Relaxed crystal structures

V3S4 (P1), relaxed in r2SCAN:
{"group": "P1", "cell": {"a": 6.88, "b": 9.278, "c": 21.76, "alpha": 82.9, "beta": 89.55, "gamma": 89.98}, "sites": [["V", "1a", 0, 0, 0], ["V", "1a", 0.0003, 0.9284, 0.1442], ["V", "1a", 0.23, 0.581, 0.2796], ["V", "1a", 0.2329, 0.0291, 0.5182], ["V", "1a", 0.2361, 0.3347, 0.1929], ["V", "1a", 0.239, 0.6583, 0.1325], ["V", "1a", 0.2426, 0.7079, 0.5743], ["V", "1a", 0.2454, 0.1892, 0.9034], ["V", "1a", 0.25, 0.2538, 0.7642], ["V", "1a", 0.2539, 0.9325, 0.8208], ["V", "1a", 0.4784, 0.3799, 0.3796], ["V", "1a", 0.4796, 0.6215, 0.4624], ["V", "1a", 0.4816, 0.309, 0.5165], ["V", "1a", 0.4839, 0.888, 0.3972], ["V", "1a", 0.4874, 0.8522, 0.7089], ["V", "1a", 0.4896, 0.5331, 0.7642], ["V", "1a", 0.4967, 0.9285, 0.1446], ["V", "1a", 0.5014, 0.0062, 0.0024], ["V", "1a", 0.5032, 0.2484, 0.0834], ["V", "1a", 0.7345, 0.3334, 0.1931], ["V", "1a", 0.7358, 0.7074, 0.5734], ["V", "1a", 0.7369, 0.5916, 0.2733], ["V", "1a", 0.7376, 0.6567, 0.1354], ["V", "1a", 0.7422, 0.0294, 0.5173], ["V", "1a", 0.7437, 0.1892, 0.904], ["V", "1a", 0.7502, 0.2546, 0.7638], ["V", "1a", 0.7514, 0.932, 0.8203], ["V", "1a", 0.9754, 0.6253, 0.459], ["V", "1a", 0.9782, 0.3081, 0.5173], ["V", "1a", 0.9866, 0.3831, 0.3763], ["V", "1a", 0.9875, 0.8518, 0.7092], ["V", "1a", 0.9891, 0.533, 0.7643], ["V", "1a", 0.9995, 0.2549, 0.0865], ["S", "1a", 0.2281, 0.8029, 0.4656], ["S", "1a", 0.2301, 0.439, 0.4514], ["S", "1a", 0.2324, 0.2083, 0.5816], ["S", "1a", 0.2342, 0.321, 0.3087], ["S", "1a", 0.2397, 0.6672, 0.6909], ["S", "1a", 0.2413, 0.8197, 0.2109], ["S", "1a", 0.2437, 0.027, 0.7146], ["S", "1a", 0.2439, 0.4297, 0.8333], ["S", "1a", 0.2491, 0.0627, 0.0762], ["S", "1a", 0.2489, 0.4271, 0.0848], ["S", "1a", 0.2499, 0.9299, 0.9367], ["S", "1a", 0.4827, 0.1272, 0.4428], ["S", "1a", 0.4831, 0.5302, 0.5687], ["S", "1a", 0.4845, 0.5267, 0.2021], ["S", "1a", 0.4845, 0.6604, 0.3446], ["S", "1a", 0.4886, 0.8971, 0.5899], ["S", "1a", 0.4903, 0.1578, 0.1928], ["S", "1a", 0.4952, 0.3534, 0.6995], ["S", "1a", 0.4964, 0.7653, 0.068], ["S", "1a", 0.497, 0.2615, 0.9691], ["S", "1a", 0.4969, 0.7572, 0.8164], ["S", "1a", 0.4985, 0.1251, 0.8301], ["S", "1a", 0.7294, 0.4368, 0.4504], ["S", "1a", 0.732, 0.3292, 0.3083], ["S", "1a", 0.7342, 0.2088, 0.5818], ["S", "1a", 0.7392, 0.6677, 0.6906], ["S", "1a", 0.7394, 0.8083, 0.4641], ["S", "1a", 0.7423, 0.9321, 0.9359], ["S", "1a", 0.7433, 0.4294, 0.0857], ["S", "1a", 0.7434, 0.8264, 0.2104], ["S", "1a", 0.7444, 0.027, 0.7146], ["S", "1a", 0.7446, 0.4291, 0.8333], ["S", "1a", 0.7506, 0.0611, 0.0765], ["S", "1a", 0.9824, 0.5348, 0.5666], ["S", "1a", 0.9829, 0.645, 0.3448], ["S", "1a", 0.9844, 0.1355, 0.4467], ["S", "1a", 0.9867, 0.5255, 0.2016], ["S", "1a", 0.9885, 0.8949, 0.5905], ["S", "1a", 0.9903, 0.1576, 0.1934], ["S", "1a", 0.992, 0.7625, 0.0677], ["S", "1a", 0.9951, 0.3542, 0.6994], ["S", "1a", 0.9963, 0.2578, 0.97], ["S", "1a", 0.9966, 0.7579, 0.8166], ["S", "1a", 0.998, 0.1242, 0.8305]]}
